Relaxed structures from a DFT study of Al substituting for Si at the (112)[1-10] symmetric tilt grain boundary in C11b MoSi2

They can include metastable forms and reference structures, such as a clean host or a free molecule. Learned potentials proposed many of the starting structures, and made any amorphous part.

A periodic cell (1 Al, 27 Mo and 53 Si atoms), relaxed in r2SCAN:
81
Lattice="9.6053 0 0 0 9.6053 0 4.8027 4.8027 11.7272" pbc="T T T"
Mo 3.201 3.204 0
Mo 6.401 3.204 0
Mo 3.201 6.404 0
Mo 6.401 6.404 0
Si 1.597 1.601 1.283
Si 4.801 1.596 1.293
Si 8.005 1.6 1.283
Si 1.593 4.804 1.293
Si 4.801 4.804 1.289
Si 8.009 4.805 1.293
Si 1.597 8.008 1.283
Si 4.801 8.013 1.293
Si 8.005 8.008 1.283
Si 3.202 3.205 2.621
Si 6.4 3.205 2.621
Si 9.603 3.182 2.626
Si 3.202 6.403 2.621
Si 6.4 6.403 2.621
Si 9.604 6.426 2.626
Si 3.179 9.607 2.626
Si 6.423 9.606 2.626
Al 9.604 9.607 2.598
Mo 1.623 1.627 3.934
Mo 4.801 1.6 3.909
Mo 7.979 1.626 3.934
Mo 4.801 4.804 3.91
Mo 8.005 4.804 3.909
Mo 11.203 4.804 3.909
Mo 1.623 7.982 3.934
Mo 4.801 8.008 3.909
Mo 7.979 7.981 3.934
Si 3.198 3.201 5.198
Si 6.404 3.201 5.198
Si 9.603 3.205 5.202
Si 3.198 6.407 5.198
Si 6.404 6.407 5.198
Si 9.604 6.403 5.202
Si 3.201 9.607 5.202
Si 6.4 9.607 5.202
Si 9.604 9.607 5.175
Si 4.801 4.804 6.53
Si 8.002 4.804 6.53
Si 11.206 4.804 6.53
Si 4.801 8.005 6.53
Si 8.004 8.006 6.53
Si 11.204 8.006 6.53
Si 4.801 11.208 6.53
Si 8.004 11.207 6.53
Si 11.204 11.207 6.53
Mo 6.402 3.203 7.819
Mo 9.604 3.204 7.823
Mo 12.806 3.203 7.819
Mo 6.402 6.405 7.819
Mo 9.604 6.404 7.823
Mo 12.806 6.404 7.819
Mo 6.401 9.606 7.823
Mo 9.604 9.607 7.814
Mo 12.806 9.607 7.823
Si 4.801 4.804 9.103
Si 8.003 4.804 9.107
Si 11.204 4.804 9.107
Si 4.801 8.006 9.107
Si 8.002 8.006 9.106
Si 11.205 8.006 9.106
Si 4.801 11.207 9.107
Si 8.002 11.208 9.106
Si 11.204 11.208 9.106
Si 6.402 6.405 10.436
Si 9.604 6.404 10.44
Si 12.805 6.405 10.436
Si 6.402 9.606 10.44
Si 9.604 9.606 10.437
Si 12.806 9.607 10.44
Si 6.403 12.808 10.436
Si 9.604 12.809 10.44
Si 12.805 12.808 10.436
Mo 4.801 4.804 11.69
Mo 8.007 4.804 11.723
Mo 11.2 4.804 11.723
Mo 4.801 8.01 11.723
Mo 4.801 11.203 11.723

A periodic cell (1 Al, 56 Mo and 111 Si atoms), relaxed in r2SCAN with the first 20 atoms held:
168
Lattice="9.056 0 0 4.528 9.0347 0 0 0 28.2001" pbc="T T T"
Mo 1.132 0.516 0
Mo 5.66 0.516 0
Mo 5.66 5.033 0
Mo 10.188 5.033 0
Si 3.396 4.014 1.13
Si 7.924 4.014 1.13
Si 7.924 8.532 1.13
Si 12.452 8.532 1.13
Si 5.66 2.734 1.343
Si 10.188 2.734 1.343
Si 5.66 7.251 1.343
Si 10.188 7.251 1.343
Si 5.66 2.734 26.857
Si 10.188 2.734 26.857
Si 5.66 7.251 26.857
Si 10.188 7.251 26.857
Si 3.396 4.014 27.07
Si 7.924 4.014 27.07
Si 7.924 8.532 27.07
Si 12.452 8.532 27.07
Mo 3.396 1.693 2.198
Mo 7.924 1.693 2.198
Mo 3.396 6.21 2.198
Mo 7.924 6.211 2.198
Si 1.132 0.558 2.747
Si 5.66 0.558 2.747
Si 5.66 5.075 2.747
Si 10.188 5.075 2.747
Si 3.396 3.956 3.556
Si 7.924 3.956 3.555
Si 7.924 8.473 3.555
Si 12.452 8.474 3.554
Mo 5.659 2.82 4.087
Mo 10.188 2.82 4.087
Mo 5.66 7.337 4.086
Mo 10.188 7.337 4.086
Si 3.396 1.7 4.743
Si 7.924 1.7 4.743
Si 3.396 6.217 4.742
Si 7.924 6.217 4.743
Si 1.132 0.552 5.411
Si 5.66 0.552 5.411
Si 5.66 5.067 5.411
Si 10.187 5.067 5.411
Mo 3.396 3.953 6.085
Mo 7.923 3.951 6.082
Mo 7.923 8.469 6.083
Mo 12.451 8.47 6.08
Si 5.659 2.83 6.707
Si 10.187 2.83 6.708
Si 5.66 7.348 6.703
Si 10.187 7.348 6.703
Si 3.395 1.685 7.396
Si 7.923 1.683 7.398
Si 3.395 6.202 7.392
Si 7.923 6.2 7.396
Mo 1.132 0.561 8.004
Mo 5.659 0.561 8.004
Mo 5.663 5.08 8.004
Mo 10.184 5.079 8.004
Si 3.395 3.97 8.703
Si 7.923 3.957 8.689
Si 7.923 8.482 8.692
Si 12.451 8.482 8.684
Si 5.646 2.813 9.373
Si 10.2 2.813 9.373
Si 5.661 7.334 9.355
Si 10.185 7.334 9.355
Mo 3.395 1.658 9.991
Mo 7.923 1.689 9.995
Mo 3.395 6.243 9.983
Mo 7.923 6.204 10.006
Si 1.127 0.554 10.545
Si 5.663 0.554 10.545
Si 5.651 5.076 10.539
Si 10.194 5.076 10.539
Si 12.451 8.473 11.349
Al 3.395 3.987 11.375
Si 7.923 3.955 11.352
Si 7.923 8.469 11.354
Mo 5.698 2.793 11.916
Mo 10.147 2.793 11.916
Mo 5.664 7.334 11.902
Mo 10.182 7.334 11.902
Si 3.395 1.792 12.741
Si 7.923 1.777 12.758
Si 3.395 6.303 12.76
Si 7.923 6.289 12.758
Si 1.133 0.489 12.969
Si 5.657 0.489 12.969
Si 5.631 5.001 12.957
Si 10.216 5.001 12.957
Mo 7.922 3.997 14.114
Mo 7.922 8.511 14.105
Mo 12.45 8.505 14.109
Mo 3.394 3.993 14.158
Si 1.13 0.494 15.231
Si 5.659 0.494 15.231
Si 5.666 5.011 15.226
Si 10.177 5.011 15.226
Si 3.395 1.771 15.445
Si 7.923 1.777 15.44
Si 7.923 6.294 15.439
Si 3.394 6.291 15.451
Mo 5.659 2.816 16.308
Mo 10.186 2.816 16.308
Mo 5.659 7.335 16.306
Mo 10.186 7.335 16.306
Si 3.394 3.954 16.848
Si 7.923 3.952 16.846
Si 7.923 8.468 16.847
Si 12.451 8.47 16.848
Si 1.131 0.555 17.657
Si 5.659 0.555 17.657
Si 5.658 5.073 17.654
Si 10.188 5.073 17.654
Mo 3.395 1.689 18.197
Mo 7.923 1.69 18.197
Mo 3.395 6.209 18.2
Mo 7.923 6.208 18.197
Si 5.659 2.811 18.845
Si 10.187 2.811 18.845
Si 5.659 7.328 18.845
Si 10.187 7.328 18.845
Si 3.395 3.961 19.512
Si 7.923 3.961 19.512
Si 7.923 8.478 19.512
Si 12.451 8.478 19.512
Mo 1.131 0.559 20.192
Mo 5.659 0.559 20.192
Mo 5.659 5.077 20.192
Mo 10.187 5.077 20.192
Si 3.395 1.681 20.805
Si 7.923 1.681 20.804
Si 3.395 6.199 20.805
Si 7.923 6.199 20.804
Si 5.659 2.829 21.498
Si 10.187 2.829 21.498
Si 5.659 7.346 21.498
Si 10.187 7.346 21.498
Mo 3.395 3.95 22.115
Mo 7.923 3.95 22.115
Mo 7.923 8.467 22.115
Mo 12.451 8.468 22.115
Si 1.131 0.549 22.79
Si 5.659 0.549 22.79
Si 5.659 5.066 22.79
Si 10.187 5.066 22.79
Si 3.395 1.699 23.457
Si 7.923 1.699 23.457
Si 3.395 6.216 23.458
Si 7.923 6.216 23.457
Mo 5.66 2.819 24.111
Mo 10.187 2.819 24.111
Mo 5.66 7.336 24.111
Mo 10.188 7.336 24.111
Si 3.396 3.954 24.645
Si 7.924 3.954 24.645
Si 7.924 8.472 24.645
Si 12.452 8.472 24.645
Si 1.132 0.557 25.455
Si 5.66 0.557 25.455
Si 5.66 5.075 25.455
Si 10.188 5.075 25.455
Mo 3.396 1.692 25.999
Mo 7.924 1.692 25.999
Mo 3.396 6.21 26
Mo 7.924 6.21 26

A periodic cell (1 Al, 56 Mo and 111 Si atoms), relaxed in r2SCAN with the first 20 atoms held:
168
Lattice="9.056 0 0 4.528 9.0347 0 0 0 28.2001" pbc="T T T"
Mo 1.132 0.516 0
Mo 5.66 0.516 0
Mo 5.66 5.033 0
Mo 10.188 5.033 0
Si 3.396 4.014 1.13
Si 7.924 4.014 1.13
Si 7.924 8.532 1.13
Si 12.452 8.532 1.13
Si 5.66 2.734 1.343
Si 10.188 2.734 1.343
Si 5.66 7.251 1.343
Si 10.188 7.251 1.343
Si 5.66 2.734 26.857
Si 10.188 2.734 26.857
Si 5.66 7.251 26.857
Si 10.188 7.251 26.857
Si 3.396 4.014 27.07
Si 7.924 4.014 27.07
Si 7.924 8.532 27.07
Si 12.452 8.532 27.07
Mo 3.396 1.693 2.198
Mo 7.924 1.693 2.198
Mo 3.396 6.21 2.198
Mo 7.924 6.21 2.198
Si 1.132 0.558 2.746
Si 5.66 0.558 2.746
Si 5.66 5.075 2.746
Si 10.188 5.075 2.746
Si 3.396 3.956 3.554
Si 7.923 3.956 3.554
Si 7.923 8.473 3.554
Si 12.451 8.473 3.554
Mo 5.66 2.819 4.086
Mo 10.187 2.819 4.086
Mo 5.66 7.337 4.086
Mo 10.188 7.337 4.086
Si 3.396 1.699 4.742
Si 7.923 1.699 4.742
Si 3.396 6.217 4.742
Si 7.923 6.217 4.742
Si 1.132 0.55 5.41
Si 5.659 0.55 5.41
Si 5.659 5.068 5.41
Si 10.188 5.068 5.41
Mo 3.395 3.952 6.081
Mo 7.923 3.951 6.081
Mo 7.923 8.468 6.082
Mo 12.451 8.468 6.082
Si 5.659 2.83 6.701
Si 10.188 2.83 6.701
Si 5.659 7.347 6.702
Si 10.187 7.347 6.702
Si 3.395 1.684 7.397
Si 7.923 1.682 7.394
Si 3.395 6.199 7.397
Si 7.923 6.2 7.394
Mo 1.129 0.558 8.004
Mo 5.661 0.558 8.004
Mo 5.66 5.08 8.003
Mo 10.186 5.08 8.003
Si 3.395 3.962 8.69
Si 7.923 3.963 8.687
Si 7.923 8.478 8.689
Si 12.451 8.478 8.688
Si 5.663 2.814 9.348
Si 10.183 2.815 9.348
Si 5.658 7.331 9.357
Si 10.187 7.331 9.357
Mo 3.395 1.695 9.969
Mo 7.923 1.683 9.989
Mo 3.395 6.201 10.005
Mo 7.923 6.212 10.002
Si 1.143 0.564 10.548
Si 5.646 0.564 10.548
Si 5.657 5.071 10.543
Si 10.189 5.071 10.543
Si 7.923 3.956 11.341
Si 12.451 8.471 11.344
Si 3.395 3.928 11.375
Si 7.923 8.477 11.376
Mo 5.697 2.832 11.884
Mo 10.148 2.832 11.884
Mo 5.651 7.331 11.896
Mo 10.194 7.331 11.896
Al 3.394 1.757 12.783
Si 7.923 1.781 12.752
Si 3.395 6.296 12.758
Si 7.923 6.288 12.752
Si 1.114 0.492 12.963
Si 5.675 0.492 12.963
Si 5.653 5.012 12.968
Si 10.191 5.013 12.968
Mo 3.394 4.038 14.14
Mo 7.922 3.996 14.107
Mo 7.922 8.473 14.131
Mo 12.45 8.517 14.101
Si 1.145 0.49 15.231
Si 5.644 0.491 15.231
Si 5.66 5.015 15.235
Si 10.185 5.015 15.235
Si 3.395 1.786 15.445
Si 7.923 1.777 15.442
Si 3.395 6.3 15.448
Si 7.923 6.289 15.449
Mo 5.661 2.817 16.311
Mo 10.185 2.817 16.31
Mo 5.657 7.336 16.313
Mo 10.188 7.336 16.312
Si 3.395 3.958 16.848
Si 7.923 3.954 16.847
Si 12.451 8.473 16.846
Si 7.923 8.471 16.852
Si 1.129 0.557 17.658
Si 5.661 0.556 17.658
Si 5.658 5.075 17.659
Si 10.188 5.075 17.658
Mo 3.395 1.692 18.2
Mo 7.923 1.691 18.2
Mo 3.395 6.211 18.205
Mo 7.923 6.209 18.201
Si 5.66 2.813 18.846
Si 10.187 2.813 18.846
Si 5.659 7.33 18.849
Si 10.187 7.33 18.849
Si 3.395 3.963 19.513
Si 7.923 3.962 19.513
Si 7.923 8.48 19.514
Si 12.451 8.48 19.513
Mo 1.132 0.561 20.195
Mo 5.659 0.561 20.195
Mo 5.66 5.078 20.195
Mo 10.187 5.078 20.195
Si 3.395 1.683 20.805
Si 7.923 1.683 20.805
Si 3.395 6.201 20.806
Si 7.923 6.2 20.806
Si 5.659 2.83 21.499
Si 10.187 2.83 21.499
Si 5.659 7.347 21.5
Si 10.187 7.347 21.5
Mo 3.395 3.951 22.117
Mo 7.923 3.951 22.117
Mo 7.923 8.469 22.117
Mo 12.451 8.469 22.117
Si 1.131 0.55 22.791
Si 5.66 0.55 22.791
Si 5.659 5.067 22.791
Si 10.188 5.067 22.791
Si 3.396 1.7 23.458
Si 7.923 1.7 23.458
Si 3.396 6.217 23.459
Si 7.923 6.217 23.459
Mo 5.66 2.82 24.113
Mo 10.187 2.82 24.113
Mo 5.66 7.337 24.113
Mo 10.188 7.337 24.113
Si 3.396 3.955 24.646
Si 7.924 3.955 24.646
Si 7.924 8.473 24.646
Si 12.452 8.473 24.646
Si 1.132 0.558 25.455
Si 5.66 0.558 25.455
Si 5.66 5.075 25.455
Si 10.188 5.075 25.455
Mo 3.396 1.693 26
Mo 7.924 1.693 26
Mo 3.396 6.21 26.001
Mo 7.924 6.21 26.001

A periodic cell (1 Al, 56 Mo and 111 Si atoms), relaxed in r2SCAN with the first 20 atoms held:
168
Lattice="9.056 0 0 4.528 9.0347 0 0 0 28.2001" pbc="T T T"
Mo 1.132 0.516 0
Mo 5.66 0.516 0
Mo 5.66 5.033 0
Mo 10.188 5.033 0
Si 3.396 4.014 1.13
Si 7.924 4.014 1.13
Si 7.924 8.532 1.13
Si 12.452 8.532 1.13
Si 5.66 2.734 1.343
Si 10.188 2.734 1.343
Si 5.66 7.251 1.343
Si 10.188 7.251 1.343
Si 5.66 2.734 26.857
Si 10.188 2.734 26.857
Si 5.66 7.251 26.857
Si 10.188 7.251 26.857
Si 3.396 4.014 27.07
Si 7.924 4.014 27.07
Si 7.924 8.532 27.07
Si 12.452 8.532 27.07
Mo 3.396 1.693 2.197
Mo 7.923 1.693 2.197
Mo 3.396 6.211 2.197
Mo 7.924 6.211 2.197
Si 1.132 0.558 2.747
Si 5.66 0.558 2.748
Si 5.66 5.076 2.747
Si 10.188 5.076 2.748
Si 3.396 3.957 3.555
Si 7.924 3.957 3.555
Si 7.923 8.474 3.556
Si 12.452 8.474 3.556
Mo 5.66 2.82 4.086
Mo 10.188 2.821 4.082
Mo 5.66 7.337 4.084
Mo 10.188 7.337 4.085
Si 3.396 1.701 4.743
Si 7.924 1.701 4.743
Si 3.396 6.218 4.744
Si 7.924 6.218 4.744
Si 1.131 0.553 5.41
Si 5.659 0.55 5.412
Si 5.66 5.069 5.411
Si 10.187 5.068 5.412
Mo 3.397 3.955 6.081
Mo 7.922 3.955 6.081
Mo 7.927 8.467 6.082
Mo 12.448 8.467 6.082
Si 5.659 2.83 6.703
Si 10.187 2.831 6.704
Si 5.659 7.346 6.7
Si 10.187 7.348 6.707
Si 3.398 1.687 7.394
Si 7.921 1.687 7.394
Si 3.394 6.204 7.399
Si 7.925 6.204 7.399
Mo 1.131 0.564 7.963
Mo 5.659 0.556 8.003
Mo 5.659 5.082 8.008
Mo 10.187 5.074 8.009
Si 3.393 3.962 8.688
Si 7.926 3.962 8.688
Si 7.906 8.492 8.704
Si 12.468 8.492 8.704
Si 5.659 2.815 9.358
Si 10.187 2.793 9.371
Si 5.659 7.311 9.357
Si 10.187 7.331 9.356
Mo 3.431 1.715 9.995
Mo 7.887 1.715 9.995
Mo 3.389 6.205 10.008
Mo 7.929 6.205 10.008
Al 1.131 0.526 10.531
Si 5.659 0.554 10.543
Si 5.659 5.072 10.549
Si 10.187 5.065 10.543
Si 3.396 3.955 11.351
Si 7.921 3.955 11.351
Si 7.918 8.47 11.362
Si 12.455 8.47 11.362
Mo 5.659 2.817 11.909
Mo 10.187 2.84 11.921
Mo 5.659 7.307 11.924
Mo 10.187 7.337 11.903
Si 3.383 1.774 12.741
Si 7.934 1.774 12.741
Si 3.393 6.291 12.76
Si 7.924 6.291 12.76
Si 1.13 0.485 12.972
Si 5.659 0.498 12.968
Si 5.659 5.004 12.973
Si 10.187 5.019 12.97
Mo 3.395 3.991 14.111
Mo 7.921 3.991 14.111
Mo 7.925 8.507 14.117
Mo 12.447 8.507 14.117
Si 1.131 0.49 15.231
Si 5.658 0.49 15.23
Si 5.659 5.009 15.234
Si 10.187 5.007 15.232
Si 3.396 1.773 15.441
Si 7.922 1.773 15.441
Si 3.394 6.289 15.445
Si 7.924 6.289 15.444
Mo 5.659 2.814 16.308
Mo 10.187 2.813 16.307
Mo 5.659 7.331 16.308
Mo 10.187 7.33 16.308
Si 3.395 3.949 16.847
Si 7.923 3.95 16.847
Si 7.923 8.467 16.848
Si 12.451 8.467 16.848
Si 1.131 0.553 17.657
Si 5.659 0.553 17.656
Si 5.659 5.07 17.658
Si 10.187 5.07 17.657
Mo 3.395 1.688 18.197
Mo 7.923 1.688 18.197
Mo 3.395 6.205 18.198
Mo 7.923 6.205 18.198
Si 5.659 2.808 18.846
Si 10.187 2.809 18.846
Si 5.659 7.326 18.846
Si 10.187 7.326 18.846
Si 3.395 3.959 19.512
Si 7.923 3.959 19.512
Si 7.923 8.476 19.512
Si 12.451 8.476 19.512
Mo 1.131 0.557 20.192
Mo 5.659 0.557 20.192
Mo 5.659 5.075 20.192
Mo 10.187 5.075 20.192
Si 3.395 1.679 20.804
Si 7.923 1.68 20.804
Si 3.395 6.197 20.805
Si 7.923 6.197 20.805
Si 5.659 2.827 21.498
Si 10.187 2.827 21.498
Si 5.659 7.345 21.498
Si 10.187 7.344 21.498
Mo 3.395 3.949 22.115
Mo 7.923 3.949 22.115
Mo 7.923 8.466 22.115
Mo 12.451 8.466 22.115
Si 1.131 0.547 22.79
Si 5.659 0.547 22.79
Si 5.66 5.065 22.79
Si 10.188 5.065 22.79
Si 3.396 1.698 23.458
Si 7.924 1.698 23.458
Si 3.396 6.215 23.458
Si 7.924 6.215 23.458
Mo 5.66 2.818 24.111
Mo 10.188 2.818 24.111
Mo 5.66 7.335 24.111
Mo 10.188 7.335 24.111
Si 3.396 3.954 24.645
Si 7.924 3.954 24.645
Si 7.924 8.471 24.645
Si 12.452 8.471 24.645
Si 1.132 0.557 25.456
Si 5.66 0.557 25.456
Si 5.66 5.074 25.455
Si 10.188 5.074 25.456
Mo 3.396 1.692 25.999
Mo 7.924 1.692 25.999
Mo 3.396 6.209 25.999
Mo 7.924 6.209 25.999

A periodic cell (1 Al, 56 Mo and 111 Si atoms), relaxed in r2SCAN with the first 20 atoms held:
168
Lattice="9.056 0 0 4.528 9.0347 0 0 0 28.2001" pbc="T T T"
Mo 1.132 0.516 0
Mo 5.66 0.516 0
Mo 5.66 5.033 0
Mo 10.188 5.033 0
Si 3.396 4.014 1.13
Si 7.924 4.014 1.13
Si 7.924 8.532 1.13
Si 12.452 8.532 1.13
Si 5.66 2.734 1.343
Si 10.188 2.734 1.343
Si 5.66 7.251 1.343
Si 10.188 7.251 1.343
Si 5.66 2.734 26.857
Si 10.188 2.734 26.857
Si 5.66 7.251 26.857
Si 10.188 7.251 26.857
Si 3.396 4.014 27.07
Si 7.924 4.014 27.07
Si 7.924 8.532 27.07
Si 12.452 8.532 27.07
Mo 3.395 1.692 2.201
Mo 7.924 1.692 2.201
Mo 3.395 6.21 2.2
Mo 7.924 6.21 2.2
Si 5.66 0.558 2.747
Si 5.66 5.076 2.748
Si 10.188 5.075 2.747
Si 1.132 0.558 2.75
Si 3.395 3.955 3.556
Si 7.923 3.955 3.556
Si 7.923 8.473 3.557
Si 12.452 8.473 3.557
Mo 5.659 2.82 4.089
Mo 10.187 2.819 4.092
Mo 5.659 7.337 4.09
Mo 10.187 7.337 4.09
Si 3.395 1.699 4.746
Si 7.924 1.699 4.745
Si 3.395 6.217 4.744
Si 7.923 6.217 4.744
Si 5.659 0.55 5.412
Si 1.131 0.552 5.426
Si 5.659 5.067 5.414
Si 10.187 5.067 5.412
Mo 3.395 3.95 6.087
Mo 7.923 3.95 6.087
Mo 7.922 8.469 6.088
Mo 12.452 8.469 6.087
Si 5.659 2.829 6.703
Si 10.187 2.829 6.709
Si 5.659 7.35 6.701
Si 10.187 7.348 6.704
Si 3.394 1.68 7.399
Si 7.923 1.68 7.399
Si 3.395 6.203 7.398
Si 7.923 6.203 7.398
Mo 1.131 0.562 8.034
Mo 5.659 0.559 8.007
Mo 5.659 5.076 8.007
Mo 10.187 5.077 8.007
Si 3.394 3.963 8.692
Si 7.923 3.963 8.692
Si 7.919 8.486 8.704
Si 12.454 8.486 8.704
Si 5.659 7.34 9.319
Si 5.659 2.812 9.358
Si 10.187 2.794 9.354
Si 10.187 7.328 9.351
Mo 3.395 1.691 10.014
Mo 7.922 1.691 10.014
Mo 3.394 6.213 9.999
Mo 7.923 6.213 9.999
Si 5.659 0.546 10.537
Si 10.187 5.072 10.539
Si 5.659 5.084 10.557
Si 1.131 0.577 10.717
Si 3.398 3.953 11.349
Si 7.918 3.953 11.349
Si 7.902 8.478 11.368
Si 12.47 8.478 11.368
Mo 5.658 2.812 11.887
Mo 10.186 2.872 11.89
Mo 5.659 7.266 11.87
Mo 10.186 7.331 11.891
Si 3.369 1.734 12.71
Si 7.948 1.734 12.71
Si 3.358 6.261 12.731
Si 7.959 6.261 12.731
Si 5.658 0.507 12.953
Si 5.658 4.996 12.966
Si 10.186 5.029 12.969
Al 1.13 1.515 14.1
Mo 3.366 3.984 14.1
Mo 7.95 3.984 14.1
Si 5.658 8.087 14.1
Mo 8.051 8.455 14.1
Mo 12.321 8.455 14.1
Si 5.658 0.507 15.247
Si 5.658 4.996 15.234
Si 10.186 5.029 15.232
Si 3.369 1.734 15.49
Si 7.948 1.734 15.49
Si 3.358 6.261 15.469
Si 7.959 6.261 15.469
Mo 5.659 2.812 16.313
Mo 10.186 2.872 16.31
Mo 5.659 7.266 16.33
Mo 10.186 7.331 16.309
Si 7.903 8.478 16.832
Si 12.47 8.478 16.832
Si 3.398 3.953 16.851
Si 7.919 3.953 16.851
Si 1.131 0.577 17.483
Si 5.659 5.085 17.644
Si 5.659 0.546 17.663
Si 10.187 5.072 17.662
Mo 3.395 1.691 18.187
Mo 7.923 1.691 18.187
Mo 3.394 6.213 18.201
Mo 7.923 6.213 18.201
Si 5.659 2.812 18.843
Si 10.187 2.794 18.847
Si 10.187 7.328 18.849
Si 5.659 7.34 18.881
Si 3.395 3.963 19.508
Si 7.923 3.963 19.508
Si 7.919 8.486 19.496
Si 12.455 8.486 19.496
Mo 1.131 0.562 20.166
Mo 5.659 0.559 20.194
Mo 5.659 5.076 20.193
Mo 10.187 5.077 20.194
Si 3.394 1.68 20.801
Si 7.924 1.68 20.801
Si 3.395 6.203 20.802
Si 7.923 6.203 20.802
Si 5.659 2.829 21.497
Si 10.187 2.829 21.491
Si 5.659 7.35 21.499
Si 10.187 7.348 21.496
Mo 7.923 3.95 22.113
Mo 3.395 3.95 22.113
Mo 7.922 8.47 22.113
Mo 12.452 8.469 22.113
Si 5.659 0.55 22.788
Si 1.131 0.552 22.774
Si 5.659 5.067 22.786
Si 10.187 5.067 22.788
Si 3.395 1.699 23.454
Si 7.924 1.7 23.454
Si 3.395 6.217 23.456
Si 7.923 6.217 23.456
Mo 5.659 2.82 24.111
Mo 10.187 2.819 24.108
Mo 5.659 7.337 24.11
Mo 10.187 7.337 24.11
Si 3.396 3.955 24.644
Si 7.923 3.955 24.644
Si 7.923 8.473 24.643
Si 12.452 8.473 24.643
Si 1.132 0.558 25.45
Si 5.66 0.558 25.453
Si 5.66 5.076 25.452
Si 10.188 5.075 25.453
Mo 3.395 1.692 25.999
Mo 7.924 1.693 25.999
Mo 3.396 6.21 26
Mo 7.924 6.21 26

A periodic cell (56 Mo and 112 Si atoms), relaxed in r2SCAN with the first 20 atoms held:
168
Lattice="9.056 0 0 4.528 9.0347 0 0 0 28.2001" pbc="T T T"
Mo 1.132 0.516 0
Mo 5.66 0.516 0
Mo 5.66 5.033 0
Mo 10.188 5.033 0
Si 3.396 4.014 1.13
Si 7.924 4.014 1.13
Si 7.924 8.532 1.13
Si 12.452 8.532 1.13
Si 5.66 2.734 1.343
Si 10.188 2.734 1.343
Si 5.66 7.251 1.343
Si 10.188 7.251 1.343
Si 5.66 2.734 26.857
Si 10.188 2.734 26.857
Si 5.66 7.251 26.857
Si 10.188 7.251 26.857
Si 3.396 4.014 27.07
Si 7.924 4.014 27.07
Si 7.924 8.532 27.07
Si 12.452 8.532 27.07
Mo 3.396 1.692 2.205
Mo 7.924 1.692 2.205
Mo 3.396 6.21 2.205
Mo 7.924 6.21 2.205
Si 5.66 0.559 2.749
Si 10.188 5.076 2.75
Si 1.132 0.559 2.753
Si 5.66 5.077 2.751
Si 3.396 3.956 3.56
Si 7.924 3.956 3.56
Si 7.923 8.473 3.561
Si 12.453 8.473 3.561
Mo 5.66 2.821 4.096
Mo 10.188 2.82 4.098
Mo 5.66 7.338 4.098
Mo 10.188 7.338 4.096
Si 3.396 1.701 4.749
Si 7.924 1.701 4.749
Si 3.396 6.219 4.749
Si 7.924 6.219 4.749
Si 1.132 0.551 5.431
Si 5.66 0.551 5.417
Si 5.66 5.07 5.42
Si 10.188 5.069 5.416
Mo 3.395 3.953 6.095
Mo 7.925 3.953 6.095
Mo 7.923 8.472 6.098
Mo 12.453 8.472 6.098
Si 5.66 2.835 6.71
Si 10.188 2.831 6.708
Si 5.66 7.352 6.713
Si 10.188 7.352 6.709
Si 3.395 1.683 7.405
Si 7.925 1.682 7.405
Si 3.398 6.205 7.404
Si 7.922 6.205 7.404
Mo 1.132 0.564 8.047
Mo 5.66 0.565 8.019
Mo 5.66 5.081 8.02
Mo 10.188 5.082 8.019
Si 3.397 3.969 8.696
Si 7.923 3.969 8.696
Si 7.919 8.488 8.709
Si 12.457 8.488 8.709
Si 10.188 2.791 9.34
Si 5.66 2.819 9.367
Si 10.188 7.334 9.354
Si 5.66 7.353 9.371
Mo 3.393 1.699 10.032
Mo 7.928 1.7 10.032
Mo 3.397 6.216 10.015
Mo 7.923 6.216 10.015
Si 5.66 0.548 10.539
Si 10.188 5.086 10.542
Si 5.66 5.1 10.562
Si 1.132 0.574 10.707
Si 3.403 3.963 11.348
Si 7.917 3.963 11.348
Si 7.898 8.478 11.387
Si 12.478 8.478 11.387
Mo 5.66 2.821 11.9
Mo 10.188 2.88 11.909
Mo 5.66 7.305 11.923
Mo 10.188 7.333 11.892
Si 3.412 1.724 12.706
Si 7.908 1.724 12.707
Si 3.372 6.268 12.743
Si 7.949 6.268 12.743
Si 5.66 0.495 12.958
Si 5.661 5.012 12.972
Si 10.188 5.051 12.972
Si 1.133 1.917 14.1
Mo 3.353 3.966 14.1
Mo 7.965 3.966 14.1
Mo 8.071 8.445 14.1
Mo 12.303 8.445 14.1
Si 5.659 8.583 14.1
Si 5.659 0.495 15.242
Si 5.658 5.012 15.229
Si 10.186 5.051 15.228
Si 3.411 1.724 15.494
Si 7.907 1.724 15.493
Si 3.37 6.268 15.457
Si 7.947 6.268 15.457
Mo 5.659 2.821 16.3
Mo 10.187 2.88 16.291
Mo 5.659 7.305 16.276
Mo 10.187 7.333 16.308
Si 7.897 8.478 16.813
Si 12.477 8.478 16.813
Si 3.402 3.963 16.853
Si 7.916 3.963 16.852
Si 1.131 0.574 17.493
Si 5.659 5.1 17.638
Si 5.659 0.548 17.661
Si 10.187 5.086 17.658
Mo 3.392 1.699 18.168
Mo 7.927 1.7 18.168
Mo 3.396 6.216 18.185
Mo 7.922 6.216 18.185
Si 5.659 2.819 18.833
Si 10.187 7.333 18.846
Si 5.659 7.353 18.829
Si 10.187 2.791 18.86
Si 3.397 3.969 19.504
Si 7.922 3.969 19.504
Si 7.919 8.488 19.491
Si 12.456 8.488 19.491
Mo 1.131 0.564 20.153
Mo 5.66 0.565 20.181
Mo 5.659 5.081 20.18
Mo 10.187 5.082 20.181
Si 3.394 1.682 20.795
Si 7.925 1.682 20.795
Si 3.397 6.205 20.797
Si 7.922 6.205 20.796
Si 5.66 2.834 21.49
Si 10.187 2.831 21.491
Si 5.66 7.352 21.487
Si 10.187 7.352 21.491
Mo 3.394 3.953 22.105
Mo 7.925 3.953 22.105
Mo 7.922 8.472 22.103
Mo 12.453 8.472 22.103
Si 1.132 0.551 22.769
Si 5.66 0.551 22.783
Si 5.66 5.069 22.78
Si 10.188 5.068 22.784
Si 3.396 1.701 23.451
Si 7.924 1.701 23.451
Si 3.396 6.219 23.451
Si 7.923 6.219 23.451
Mo 5.66 2.821 24.104
Mo 10.188 2.82 24.102
Mo 5.66 7.338 24.102
Mo 10.188 7.338 24.104
Si 3.396 3.956 24.64
Si 7.924 3.956 24.64
Si 7.923 8.473 24.639
Si 12.453 8.473 24.639
Si 1.132 0.559 25.447
Si 5.66 5.077 25.449
Si 10.188 5.076 25.45
Si 5.66 0.559 25.451
Mo 3.396 1.692 25.995
Mo 7.924 1.692 25.995
Mo 3.396 6.21 25.995
Mo 7.924 6.21 25.995
